Relaxed structures from a DFT study of O at the Σ11 (113)[1-10] symmetric tilt grain boundary in bcc Mo

They can include metastable forms and reference structures, such as a clean host or a free molecule. Learned potentials proposed many of the starting structures, and made any amorphous part.

A slab (Mo168O), relaxed in r2SCAN with the first 24 atoms held:
169
Lattice="6.6838 7.3892 0 -6.6838 7.3892 0 0 0 38.97" pbc="T T F"
Mo -5.569 8.437 18.043
Mo -1.113 8.437 18.043
Mo 3.343 8.437 18.043
Mo 1.115 3.625 18.766
Mo -1.113 11.015 18.766
Mo 3.343 11.015 18.766
Mo -3.341 6.361 18.899
Mo 1.115 6.361 18.899
Mo 5.571 6.361 18.899
Mo -1.113 4.411 20.211
Mo 3.343 4.411 20.211
Mo -5.569 7.198 20.186
Mo -1.113 7.197 20.186
Mo 3.343 7.198 20.186
Mo 1.115 11.8 20.211
Mo -1.113 1.77 20.384
Mo -3.341 9.159 20.384
Mo 1.115 9.159 20.384
Mo -3.341 6.44 21.475
Mo 1.115 6.44 21.475
Mo 5.571 6.44 21.475
Mo -3.341 3.725 21.682
Mo 1.115 3.724 21.682
Mo -1.113 11.114 21.682
O -1.123 4.481 5.724
Mo -3.36 7.741 6.508
Mo 1.119 7.74 6.508
Mo 5.564 7.725 6.491
Mo -1.12 2.905 6.843
Mo -3.361 10.294 6.948
Mo 1.119 10.295 6.949
Mo -1.12 5.652 7.239
Mo 3.339 5.591 7.373
Mo 1.107 12.981 7.372
Mo -5.598 8.324 7.703
Mo -1.119 8.347 7.693
Mo 3.359 8.325 7.702
Mo 1.108 3.6 8.191
Mo -1.119 11.021 8.162
Mo 3.338 10.991 8.19
Mo 5.566 6.342 8.609
Mo -3.342 6.354 8.591
Mo 1.103 6.354 8.59
Mo -1.118 1.641 9.189
Mo -3.346 9.076 9.154
Mo 1.111 9.076 9.154
Mo -1.118 4.353 9.585
Mo 3.339 4.372 9.611
Mo 1.11 11.76 9.612
Mo -5.571 7.037 10.109
Mo -1.118 7.041 10.09
Mo 3.335 7.038 10.108
Mo 1.108 2.322 10.544
Mo 3.341 9.711 10.544
Mo -1.118 9.712 10.555
Mo -3.335 4.999 11.029
Mo 1.1 4.999 11.029
Mo -1.118 12.387 11.038
Mo -3.345 7.677 11.514
Mo 1.109 7.677 11.513
Mo 5.566 7.686 11.513
Mo -1.118 2.986 12.012
Mo -3.347 10.372 12.007
Mo 1.113 10.371 12.007
Mo -1.118 5.664 12.462
Mo 3.338 5.663 12.464
Mo 1.111 13.052 12.464
Mo -5.573 8.358 12.947
Mo -1.117 8.356 12.945
Mo 3.34 8.357 12.947
Mo 1.11 3.65 13.398
Mo -1.117 11.038 13.403
Mo 3.34 11.039 13.398
Mo -3.343 6.341 13.879
Mo 1.111 6.341 13.879
Mo 5.568 6.337 13.888
Mo -1.116 1.651 14.367
Mo -3.343 9.04 14.367
Mo 1.111 9.039 14.367
Mo -1.116 4.321 14.84
Mo 3.338 4.319 14.842
Mo 1.114 11.708 14.842
Mo -5.571 6.999 15.294
Mo -1.115 7 15.292
Mo 3.339 6.999 15.294
Mo 1.113 2.323 15.813
Mo -1.115 9.712 15.812
Mo 3.341 9.712 15.813
Mo -3.343 4.943 16.242
Mo 1.112 4.943 16.243
Mo -1.115 12.334 16.24
Mo -3.342 7.697 16.695
Mo 1.113 7.697 16.695
Mo 5.569 7.697 16.697
Mo -1.115 2.979 17.334
Mo -3.343 10.369 17.332
Mo 1.112 10.369 17.331
Mo -1.114 5.626 17.643
Mo 3.342 5.626 17.643
Mo 1.114 13.016 17.644
Mo -5.568 8.526 22.312
Mo -1.112 8.526 22.312
Mo 3.344 8.526 22.312
Mo -1.114 5.726 22.774
Mo 3.342 5.726 22.774
Mo 1.114 13.116 22.774
Mo -1.113 3.087 23.093
Mo -3.341 10.476 23.093
Mo 1.115 10.476 23.093
Mo -3.341 7.811 23.676
Mo 1.115 7.811 23.676
Mo 5.571 7.811 23.676
Mo -3.341 5.068 24.159
Mo 1.115 5.068 24.159
Mo -1.113 12.458 24.159
Mo 1.116 2.426 24.593
Mo -1.112 9.815 24.593
Mo 3.344 9.815 24.593
Mo -5.568 7.112 25.101
Mo -1.112 7.112 25.101
Mo 3.343 7.112 25.101
Mo -1.114 4.419 25.574
Mo 3.342 4.419 25.574
Mo 1.114 11.808 25.574
Mo -1.112 1.757 26.015
Mo -3.34 9.146 26.015
Mo 1.116 9.146 26.015
Mo -3.341 6.448 26.492
Mo 1.115 6.448 26.493
Mo 5.571 6.448 26.492
Mo -3.341 3.764 26.972
Mo 1.115 3.764 26.973
Mo -1.113 11.153 26.973
Mo -5.569 8.457 27.46
Mo -1.113 8.457 27.46
Mo 3.343 8.457 27.46
Mo -1.112 5.778 27.945
Mo 3.343 5.778 27.945
Mo 1.115 13.167 27.945
Mo -1.113 3.103 28.414
Mo -3.34 10.493 28.415
Mo 1.115 10.493 28.415
Mo -3.34 7.827 28.869
Mo 1.116 7.827 28.869
Mo 5.572 7.826 28.869
Mo -3.34 5.154 29.365
Mo 1.115 5.154 29.365
Mo -1.113 12.543 29.365
Mo 1.115 2.472 29.816
Mo -1.113 9.861 29.816
Mo 3.343 9.861 29.816
Mo -5.57 7.13 30.364
Mo -1.114 7.13 30.364
Mo 3.342 7.13 30.364
Mo -1.114 4.402 30.817
Mo 3.342 4.402 30.817
Mo 1.114 11.791 30.817
Mo -1.114 1.717 31.27
Mo -3.341 9.106 31.27
Mo 1.114 9.106 31.27
Mo -3.341 6.386 31.605
Mo 1.115 6.386 31.606
Mo 5.571 6.386 31.606
Mo 1.114 3.685 32.036
Mo -1.114 11.074 32.036
Mo 3.342 11.074 32.036
Mo -5.57 8.51 32.46
Mo -1.115 8.51 32.46
Mo 3.341 8.51 32.46

A slab (Mo168O), relaxed in r2SCAN with the first 24 atoms held:
169
Lattice="6.6838 7.3892 0 -6.6838 7.3892 0 0 0 38.97" pbc="T T F"
Mo -5.569 8.437 18.043
Mo -1.113 8.437 18.043
Mo 3.343 8.437 18.043
Mo 1.115 3.625 18.766
Mo -1.113 11.015 18.766
Mo 3.343 11.015 18.766
Mo -3.341 6.361 18.899
Mo 1.115 6.361 18.899
Mo 5.571 6.361 18.899
Mo -1.113 4.411 20.211
Mo 3.343 4.411 20.211
Mo -5.569 7.198 20.186
Mo -1.113 7.197 20.186
Mo 3.343 7.198 20.186
Mo 1.115 11.8 20.211
Mo -1.113 1.77 20.384
Mo -3.341 9.159 20.384
Mo 1.115 9.159 20.384
Mo -3.341 6.44 21.475
Mo 1.115 6.44 21.475
Mo 5.571 6.44 21.475
Mo -3.341 3.725 21.682
Mo 1.115 3.724 21.682
Mo -1.113 11.114 21.682
Mo -3.339 7.728 6.512
Mo 1.117 7.728 6.512
Mo 5.573 7.728 6.512
Mo -1.112 2.902 6.932
Mo -3.34 10.291 6.932
Mo 1.116 10.291 6.932
Mo -1.111 5.601 7.366
Mo 3.345 5.601 7.366
Mo 1.117 12.99 7.366
Mo -5.566 8.327 7.699
Mo -1.11 8.327 7.699
Mo 3.346 8.327 7.699
Mo 1.118 3.621 8.156
Mo -1.11 11.01 8.156
Mo 3.346 11.01 8.156
Mo -3.338 6.351 8.604
Mo 1.118 6.351 8.604
Mo 5.574 6.351 8.604
Mo -1.109 1.692 9.156
Mo -3.337 9.081 9.156
Mo 1.119 9.081 9.156
Mo -1.109 4.373 9.604
Mo 3.347 4.372 9.604
Mo 1.119 11.762 9.604
Mo -5.566 7.044 10.102
Mo -1.11 7.044 10.102
Mo 3.346 7.044 10.102
Mo 1.118 2.325 10.552
Mo -1.11 9.714 10.552
Mo 3.346 9.714 10.552
Mo -3.338 4.999 11.034
Mo 1.118 4.999 11.034
Mo -1.11 12.389 11.034
Mo -3.339 7.68 11.514
Mo 1.117 7.68 11.514
Mo 5.573 7.68 11.514
Mo -1.111 2.985 12.008
Mo -3.339 10.374 12.007
Mo 1.117 10.374 12.007
Mo -1.111 5.664 12.464
Mo 3.345 5.664 12.464
Mo 1.117 13.053 12.464
Mo -5.566 8.36 12.944
Mo -1.11 8.36 12.944
Mo 3.345 8.36 12.944
Mo 1.117 3.65 13.4
Mo -1.111 11.039 13.4
Mo 3.345 11.039 13.4
Mo -3.339 6.343 13.88
Mo 1.117 6.343 13.88
Mo 5.573 6.343 13.88
Mo -1.111 1.651 14.368
Mo -3.339 9.04 14.368
Mo 1.117 9.04 14.368
Mo -1.112 4.322 14.841
Mo 3.344 4.321 14.841
Mo 1.116 11.711 14.841
Mo -5.568 6.999 15.293
Mo -1.112 6.999 15.293
Mo 3.344 6.999 15.293
Mo 1.117 2.323 15.811
Mo -1.111 9.712 15.811
Mo 3.345 9.712 15.811
Mo -3.341 4.942 16.243
Mo 1.115 4.942 16.243
Mo -1.113 12.332 16.243
Mo -3.341 7.696 16.695
Mo 1.115 7.697 16.695
Mo 5.571 7.696 16.695
Mo -1.114 2.978 17.334
Mo -3.341 10.368 17.334
Mo 1.114 10.368 17.334
Mo -1.112 5.626 17.642
Mo 3.343 5.626 17.642
Mo 1.115 13.016 17.642
Mo -5.568 8.526 22.314
Mo -1.112 8.528 22.312
Mo 3.344 8.528 22.312
Mo -1.113 5.726 22.774
Mo 3.342 5.726 22.774
Mo 1.115 13.118 22.772
Mo -1.112 3.087 23.095
Mo -3.341 10.477 23.094
Mo 1.115 10.478 23.097
Mo -3.341 7.812 23.675
Mo 1.115 7.813 23.675
Mo 5.572 7.811 23.675
Mo -3.339 5.068 24.16
Mo 1.115 5.068 24.159
Mo -1.114 12.458 24.16
Mo 1.116 2.427 24.594
Mo -1.113 9.814 24.592
Mo 3.346 9.813 24.592
Mo -5.568 7.107 25.103
Mo -1.111 7.111 25.099
Mo 3.344 7.111 25.099
Mo -1.113 4.418 25.576
Mo 3.342 4.418 25.576
Mo 1.115 11.802 25.566
Mo -1.113 1.755 26.017
Mo -3.339 9.145 26.017
Mo 1.116 9.143 26.015
Mo -3.34 6.447 26.49
Mo 1.116 6.449 26.49
Mo 5.572 6.447 26.491
Mo -3.341 3.764 26.974
Mo 1.116 3.764 26.974
Mo -1.111 11.154 26.974
Mo -5.568 8.465 27.46
Mo -1.115 8.456 27.46
Mo 3.346 8.456 27.46
Mo -1.113 5.775 27.944
Mo 3.345 5.774 27.945
Mo 1.117 13.179 27.966
Mo -1.106 3.102 28.42
Mo -3.346 10.492 28.42
Mo 1.116 10.489 28.413
Mo -3.338 7.826 28.877
Mo 1.116 7.818 28.87
Mo 5.572 7.826 28.877
Mo -3.332 5.144 29.362
Mo 1.115 5.142 29.358
Mo -1.12 12.533 29.363
Mo 1.116 2.455 29.829
Mo -1.115 9.856 29.814
Mo 3.347 9.856 29.813
Mo -5.569 7.077 30.335
Mo -1.116 7.127 30.36
Mo 3.346 7.127 30.36
Mo -1.101 4.406 30.821
Mo 3.332 4.406 30.822
Mo 1.115 11.766 30.813
Mo -1.097 1.695 31.245
Mo -3.357 9.085 31.245
Mo 1.115 9.107 31.271
Mo -3.389 6.394 31.603
Mo 1.115 6.39 31.613
Mo 5.62 6.392 31.603
Mo -1.109 11.067 32.03
Mo 3.338 11.067 32.028
Mo 1.113 3.776 32.139
Mo -1.105 8.491 32.447
Mo 3.335 8.491 32.447
Mo -5.569 8.539 32.544
O 1.114 2.651 33.727

A slab (Mo168O), relaxed in r2SCAN with the first 24 atoms held:
169
Lattice="6.6838 7.3892 0 -6.6838 7.3892 0 0 0 38.97" pbc="T T F"
Mo -5.569 8.437 18.043
Mo -1.113 8.437 18.043
Mo 3.343 8.437 18.043
Mo 1.115 3.625 18.766
Mo -1.113 11.015 18.766
Mo 3.343 11.015 18.766
Mo -3.341 6.361 18.899
Mo 1.115 6.361 18.899
Mo 5.571 6.361 18.899
Mo -1.113 4.411 20.211
Mo 3.343 4.411 20.211
Mo -5.569 7.198 20.186
Mo -1.113 7.197 20.186
Mo 3.343 7.198 20.186
Mo 1.115 11.8 20.211
Mo -1.113 1.77 20.384
Mo -3.341 9.159 20.384
Mo 1.115 9.159 20.384
Mo -3.341 6.44 21.475
Mo 1.115 6.44 21.475
Mo 5.571 6.44 21.475
Mo -3.341 3.725 21.682
Mo 1.115 3.724 21.682
Mo -1.113 11.114 21.682
O -0.037 4.28 6.3
Mo -3.326 7.666 6.531
Mo 1.144 7.726 6.518
Mo 5.531 7.667 6.496
Mo -1.181 2.765 6.891
Mo -3.31 10.328 6.945
Mo 1.128 10.299 6.942
Mo -1.035 5.669 7.321
Mo 3.372 5.623 7.353
Mo 1.126 12.987 7.373
Mo -5.558 8.304 7.699
Mo -1.106 8.336 7.705
Mo 3.325 8.305 7.715
Mo 1.122 3.653 8.033
Mo -1.108 11.027 8.163
Mo 3.355 11 8.162
Mo 5.569 6.344 8.626
Mo -3.334 6.351 8.614
Mo 1.129 6.387 8.637
Mo -3.347 9.094 9.144
Mo -1.096 1.662 9.157
Mo 1.115 9.093 9.161
Mo -1.112 4.37 9.591
Mo 3.337 4.376 9.605
Mo 1.12 11.761 9.617
Mo -5.559 7.044 10.102
Mo -1.117 7.049 10.101
Mo 3.348 7.043 10.115
Mo 1.118 2.336 10.532
Mo -1.115 9.72 10.556
Mo 3.35 9.717 10.555
Mo -3.335 5 11.038
Mo 1.11 4.991 11.016
Mo -1.107 12.387 11.041
Mo -3.341 7.685 11.512
Mo 1.115 7.684 11.522
Mo 5.575 7.683 11.518
Mo -1.11 2.985 12
Mo -3.343 10.377 12.001
Mo 1.118 10.373 12.013
Mo -1.112 5.665 12.459
Mo 3.341 5.664 12.466
Mo 1.118 13.056 12.468
Mo -5.569 8.364 12.937
Mo -1.111 8.361 12.946
Mo 3.346 8.361 12.948
Mo 1.115 3.654 13.394
Mo -1.114 11.04 13.404
Mo 3.346 11.042 13.4
Mo -3.339 6.346 13.88
Mo 1.116 6.342 13.876
Mo 5.573 6.345 13.883
Mo -1.11 1.654 14.369
Mo -3.342 9.043 14.369
Mo 1.116 9.043 14.371
Mo -1.112 4.323 14.836
Mo 3.342 4.322 14.839
Mo 1.117 11.712 14.842
Mo -5.568 6.999 15.296
Mo -1.113 7.001 15.292
Mo 3.343 7 15.293
Mo 1.116 2.324 15.807
Mo -1.112 9.714 15.811
Mo 3.345 9.714 15.813
Mo -3.34 4.944 16.243
Mo 1.114 4.943 16.242
Mo -1.114 12.334 16.244
Mo -3.341 7.698 16.694
Mo 1.115 7.697 16.694
Mo 5.571 7.698 16.695
Mo -1.114 2.979 17.335
Mo -3.342 10.369 17.334
Mo 1.114 10.369 17.334
Mo -1.112 5.627 17.641
Mo 3.343 5.627 17.642
Mo 1.115 13.018 17.642
Mo -5.568 8.527 22.312
Mo -1.112 8.527 22.312
Mo 3.344 8.527 22.312
Mo -1.113 5.727 22.774
Mo 3.342 5.727 22.774
Mo 1.114 13.116 22.774
Mo -1.113 3.087 23.093
Mo -3.341 10.477 23.093
Mo 1.115 10.477 23.093
Mo -3.341 7.812 23.676
Mo 1.115 7.812 23.676
Mo 5.571 7.811 23.676
Mo -3.341 5.069 24.159
Mo 1.115 5.069 24.159
Mo -1.113 12.458 24.159
Mo 1.116 2.426 24.593
Mo -1.112 9.816 24.593
Mo 3.344 9.816 24.593
Mo -5.568 7.112 25.101
Mo -1.112 7.113 25.1
Mo 3.344 7.113 25.1
Mo -1.113 4.42 25.574
Mo 3.342 4.42 25.574
Mo 1.115 11.809 25.574
Mo -1.112 1.758 26.015
Mo -3.34 9.147 26.015
Mo 1.116 9.147 26.015
Mo -3.34 6.449 26.493
Mo 1.116 6.449 26.493
Mo 5.572 6.449 26.493
Mo -3.34 3.765 26.973
Mo 1.116 3.766 26.973
Mo -1.112 11.155 26.973
Mo -5.568 8.458 27.46
Mo -1.112 8.458 27.46
Mo 3.344 8.458 27.46
Mo -1.112 5.779 27.945
Mo 3.344 5.779 27.945
Mo 1.116 13.169 27.945
Mo -1.112 3.105 28.415
Mo -3.34 10.494 28.415
Mo 1.116 10.494 28.415
Mo -3.339 7.828 28.869
Mo 1.117 7.828 28.869
Mo 5.572 7.828 28.869
Mo -3.34 5.155 29.365
Mo 1.116 5.155 29.365
Mo -1.112 12.545 29.365
Mo 1.116 2.473 29.816
Mo -1.112 9.862 29.816
Mo 3.344 9.862 29.816
Mo -5.569 7.131 30.364
Mo -1.113 7.131 30.364
Mo 3.343 7.131 30.364
Mo -1.113 4.404 30.817
Mo 3.343 4.404 30.817
Mo 1.115 11.793 30.817
Mo -1.113 1.718 31.27
Mo -3.341 9.108 31.27
Mo 1.115 9.107 31.27
Mo -3.341 6.388 31.606
Mo 1.115 6.388 31.606
Mo 5.571 6.388 31.606
Mo 1.114 3.686 32.036
Mo -1.114 11.075 32.036
Mo 3.342 11.075 32.036
Mo -5.57 8.512 32.46
Mo -1.114 8.512 32.46
Mo 3.342 8.512 32.46

A slab (Mo168O), relaxed in r2SCAN with the first 24 atoms held:
169
Lattice="6.6838 7.3892 0 -6.6838 7.3892 0 0 0 38.97" pbc="T T F"
Mo -5.569 8.437 18.043
Mo -1.113 8.437 18.043
Mo 3.343 8.437 18.043
Mo 1.115 3.625 18.766
Mo -1.113 11.015 18.766
Mo 3.343 11.015 18.766
Mo -3.341 6.361 18.899
Mo 1.115 6.361 18.899
Mo 5.571 6.361 18.899
Mo -1.113 4.411 20.211
Mo 3.343 4.411 20.211
Mo -5.569 7.198 20.186
Mo -1.113 7.197 20.186
Mo 3.343 7.198 20.186
Mo 1.115 11.8 20.211
Mo -1.113 1.77 20.384
Mo -3.341 9.159 20.384
Mo 1.115 9.159 20.384
Mo -3.341 6.44 21.475
Mo 1.115 6.44 21.475
Mo 5.571 6.44 21.475
Mo -3.341 3.725 21.682
Mo 1.115 3.724 21.682
Mo -1.113 11.114 21.682
O -5.574 7.171 5.993
Mo -3.451 7.708 6.501
Mo 1.114 7.68 6.511
Mo 5.679 7.705 6.499
Mo -1.139 2.896 6.942
Mo -3.319 10.287 6.942
Mo 1.114 10.34 6.931
Mo 1.116 12.941 7.256
Mo -1.133 5.622 7.358
Mo 3.362 5.622 7.359
Mo -1.085 8.322 7.686
Mo 3.313 8.321 7.686
Mo -5.569 8.375 7.747
Mo 1.114 3.635 8.164
Mo -1.097 11.019 8.159
Mo 3.328 11.02 8.16
Mo 1.115 6.344 8.6
Mo -3.349 6.353 8.61
Mo 5.579 6.353 8.61
Mo -1.132 1.689 9.148
Mo -3.321 9.079 9.149
Mo 1.116 9.072 9.152
Mo -1.118 4.376 9.601
Mo 3.349 4.376 9.602
Mo 1.116 11.74 9.625
Mo -5.569 7.032 10.08
Mo -1.109 7.045 10.101
Mo 3.339 7.045 10.101
Mo 1.115 2.327 10.553
Mo -1.112 9.712 10.553
Mo 3.342 9.712 10.553
Mo -3.343 4.997 11.035
Mo 1.115 4.994 11.037
Mo -1.111 12.386 11.035
Mo -3.343 7.679 11.515
Mo 1.114 7.681 11.514
Mo 5.571 7.679 11.515
Mo -1.117 2.985 12.007
Mo -3.338 10.374 12.007
Mo 1.114 10.372 12.004
Mo -1.114 5.663 12.462
Mo 3.342 5.663 12.463
Mo 1.114 13.053 12.476
Mo -5.569 8.357 12.937
Mo -1.113 8.357 12.944
Mo 3.343 8.357 12.945
Mo 1.114 3.652 13.401
Mo -1.114 11.038 13.401
Mo 3.343 11.038 13.401
Mo -3.343 6.344 13.88
Mo 1.115 6.34 13.879
Mo 5.572 6.344 13.879
Mo -1.113 1.651 14.369
Mo -3.342 9.041 14.369
Mo 1.114 9.041 14.373
Mo -1.114 4.321 14.84
Mo 3.343 4.321 14.84
Mo 1.114 11.71 14.837
Mo -5.569 7.001 15.295
Mo -1.114 6.998 15.293
Mo 3.343 6.998 15.293
Mo 1.115 2.323 15.809
Mo -1.113 9.712 15.81
Mo 3.342 9.713 15.811
Mo -3.342 4.942 16.244
Mo 1.114 4.942 16.246
Mo -1.114 12.332 16.244
Mo -3.341 7.697 16.694
Mo 1.115 7.695 16.694
Mo 5.57 7.697 16.695
Mo -1.114 2.978 17.334
Mo -3.343 10.367 17.334
Mo 1.113 10.368 17.339
Mo -1.113 5.626 17.642
Mo 3.343 5.626 17.642
Mo 1.115 13.015 17.641
Mo -5.568 8.526 22.313
Mo -1.113 8.526 22.312
Mo 3.344 8.526 22.312
Mo -1.113 5.726 22.774
Mo 3.342 5.726 22.774
Mo 1.114 13.115 22.774
Mo -1.113 3.086 23.093
Mo -3.341 10.475 23.093
Mo 1.115 10.475 23.093
Mo -3.341 7.81 23.677
Mo 1.115 7.811 23.677
Mo 5.571 7.81 23.677
Mo -3.341 5.067 24.159
Mo 1.115 5.067 24.159
Mo -1.113 12.456 24.159
Mo 1.116 2.425 24.593
Mo -1.112 9.814 24.593
Mo 3.344 9.814 24.593
Mo -5.569 7.11 25.101
Mo -1.113 7.111 25.101
Mo 3.343 7.11 25.101
Mo -1.114 4.418 25.574
Mo 3.342 4.418 25.574
Mo 1.114 11.807 25.574
Mo -1.113 1.755 26.015
Mo -3.341 9.144 26.015
Mo 1.115 9.144 26.015
Mo -3.341 6.447 26.493
Mo 1.115 6.447 26.493
Mo 5.571 6.447 26.493
Mo -3.341 3.763 26.973
Mo 1.115 3.763 26.973
Mo -1.113 11.152 26.973
Mo -5.569 8.456 27.46
Mo -1.113 8.456 27.46
Mo 3.343 8.456 27.46
Mo -1.113 5.776 27.945
Mo 3.343 5.776 27.945
Mo 1.115 13.166 27.945
Mo -1.113 3.102 28.415
Mo -3.341 10.491 28.415
Mo 1.115 10.491 28.415
Mo -3.34 7.825 28.869
Mo 1.116 7.825 28.869
Mo 5.572 7.824 28.869
Mo -3.341 5.152 29.365
Mo 1.115 5.152 29.365
Mo -1.113 12.541 29.365
Mo 1.115 2.47 29.816
Mo -1.113 9.859 29.816
Mo 3.343 9.859 29.816
Mo -5.57 7.128 30.364
Mo -1.114 7.128 30.364
Mo 3.342 7.128 30.364
Mo -1.114 4.4 30.817
Mo 3.342 4.4 30.817
Mo 1.114 11.789 30.818
Mo -1.114 1.714 31.27
Mo -3.342 9.104 31.27
Mo 1.114 9.104 31.27
Mo -3.342 6.384 31.606
Mo 1.114 6.384 31.606
Mo 5.57 6.384 31.606
Mo 1.113 3.682 32.037
Mo -1.115 11.071 32.037
Mo 3.341 11.072 32.037
Mo -5.571 8.508 32.46
Mo -1.115 8.508 32.46
Mo 3.341 8.508 32.46

A slab (Mo168O), relaxed in r2SCAN with the first 24 atoms held:
169
Lattice="6.6838 7.3892 0 -6.6838 7.3892 0 0 0 38.97" pbc="T T F"
Mo -5.569 8.437 18.043
Mo -1.113 8.437 18.043
Mo 3.343 8.437 18.043
Mo 1.115 3.625 18.766
Mo -1.113 11.015 18.766
Mo 3.343 11.015 18.766
Mo -3.341 6.361 18.899
Mo 1.115 6.361 18.899
Mo 5.571 6.361 18.899
Mo -1.113 4.411 20.211
Mo 3.343 4.411 20.211
Mo -5.569 7.198 20.186
Mo -1.113 7.197 20.186
Mo 3.343 7.198 20.186
Mo 1.115 11.8 20.211
Mo -1.113 1.77 20.384
Mo -3.341 9.159 20.384
Mo 1.115 9.159 20.384
Mo -3.341 6.44 21.475
Mo 1.115 6.44 21.475
Mo 5.571 6.44 21.475
Mo -3.341 3.725 21.682
Mo 1.115 3.724 21.682
Mo -1.113 11.114 21.682
Mo -3.337 7.731 6.512
Mo 1.119 7.731 6.512
Mo 5.575 7.731 6.512
Mo -1.109 2.905 6.932
Mo -3.337 10.294 6.932
Mo 1.119 10.294 6.932
Mo -1.108 5.604 7.365
Mo 3.348 5.604 7.366
Mo 1.12 12.993 7.366
Mo -5.564 8.33 7.699
Mo -1.108 8.33 7.699
Mo 3.348 8.33 7.699
Mo 1.121 3.624 8.156
Mo -1.107 11.013 8.156
Mo 3.349 11.013 8.156
Mo -3.335 6.354 8.604
Mo 1.121 6.354 8.604
Mo 5.576 6.354 8.604
Mo -1.106 1.695 9.156
Mo -3.334 9.084 9.156
Mo 1.121 9.084 9.156
Mo -1.106 4.375 9.604
Mo 3.35 4.375 9.604
Mo 1.122 11.765 9.604
Mo -5.563 7.047 10.102
Mo -1.107 7.047 10.102
Mo 3.349 7.047 10.102
Mo 1.121 2.328 10.552
Mo -1.107 9.717 10.552
Mo 3.349 9.717 10.552
Mo -3.336 5.002 11.034
Mo 1.12 5.002 11.034
Mo -1.108 12.391 11.034
Mo -3.337 7.682 11.514
Mo 1.119 7.682 11.514
Mo 5.575 7.682 11.514
Mo -1.108 2.987 12.007
Mo -3.336 10.376 12.007
Mo 1.12 10.376 12.007
Mo -1.109 5.666 12.464
Mo 3.347 5.666 12.464
Mo 1.119 13.055 12.464
Mo -5.564 8.362 12.944
Mo -1.109 8.362 12.944
Mo 3.347 8.362 12.944
Mo 1.119 3.652 13.4
Mo -1.109 11.041 13.4
Mo 3.347 11.041 13.4
Mo -3.337 6.345 13.88
Mo 1.119 6.345 13.88
Mo 5.575 6.345 13.88
Mo -1.11 1.653 14.368
Mo -3.338 9.042 14.368
Mo 1.118 9.042 14.368
Mo -1.11 4.323 14.841
Mo 3.346 4.323 14.841
Mo 1.118 11.713 14.841
Mo -5.566 7 15.293
Mo -1.11 7.001 15.293
Mo 3.345 7.001 15.293
Mo 1.118 2.324 15.811
Mo -1.11 9.713 15.811
Mo 3.345 9.713 15.811
Mo -3.34 4.944 16.243
Mo 1.116 4.944 16.243
Mo -1.112 12.333 16.243
Mo -3.34 7.698 16.695
Mo 1.116 7.698 16.695
Mo 5.572 7.698 16.695
Mo -1.113 2.979 17.334
Mo -3.341 10.368 17.334
Mo 1.115 10.369 17.334
Mo -1.112 5.627 17.642
Mo 3.344 5.627 17.642
Mo 1.116 13.017 17.642
Mo -5.568 8.525 22.315
Mo -1.111 8.529 22.311
Mo 3.343 8.527 22.313
Mo -1.113 5.727 22.771
Mo 3.342 5.727 22.775
Mo 1.113 13.117 22.773
Mo -1.114 3.087 23.093
Mo -3.34 10.478 23.095
Mo 1.115 10.477 23.096
Mo -3.339 7.812 23.675
Mo 1.116 7.814 23.674
Mo 5.57 7.81 23.678
Mo -3.341 5.069 24.158
Mo 1.117 5.068 24.164
Mo -1.113 12.458 24.161
Mo 1.116 2.425 24.588
Mo -1.112 9.817 24.595
Mo 3.344 9.816 24.594
Mo -5.568 7.112 25.102
Mo -1.11 7.116 25.098
Mo 3.344 7.113 25.103
Mo -1.111 4.42 25.573
Mo 3.34 4.42 25.578
Mo 1.114 11.812 25.573
Mo -1.111 1.757 26.014
Mo 1.117 9.143 26.025
Mo -3.34 9.151 26.015
Mo 5.57 6.447 26.498
Mo -3.339 6.453 26.49
Mo 1.117 6.454 26.486
Mo -3.341 3.766 26.968
Mo 1.119 3.768 26.981
Mo -1.113 11.153 26.979
Mo -5.569 8.463 27.46
Mo -1.11 8.458 27.462
Mo 3.343 8.454 27.466
Mo -1.11 5.777 27.93
Mo 1.115 13.167 27.943
Mo 3.341 5.777 27.955
Mo -1.113 3.104 28.418
Mo -3.337 10.494 28.424
Mo 1.116 10.496 28.417
Mo -3.342 7.837 28.861
Mo 1.125 7.806 28.896
Mo 5.574 7.828 28.868
Mo 1.119 5.142 29.337
Mo -3.339 5.164 29.35
Mo -1.115 12.542 29.37
Mo 1.118 2.466 29.818
Mo -1.127 9.864 29.847
Mo 3.358 9.871 29.803
Mo -1.104 7.128 30.328
Mo -5.566 7.14 30.368
Mo 3.336 7.128 30.393
Mo -1.096 4.415 30.786
Mo 3.316 4.425 30.83
Mo 1.124 11.821 30.803
Mo 1.143 9.16 31.224
Mo -1.128 1.713 31.284
Mo -3.362 9.112 31.282
Mo -3.331 6.432 31.596
Mo 5.566 6.369 31.601
Mo 1.027 6.392 31.841
Mo -3.319 3.727 32.013
Mo 1.106 3.71 32.02
Mo -1.114 11.069 32.043
Mo -0.974 8.387 32.504
Mo -5.572 8.484 32.469
Mo 3.35 8.558 32.455
O 0.155 7.081 33.397
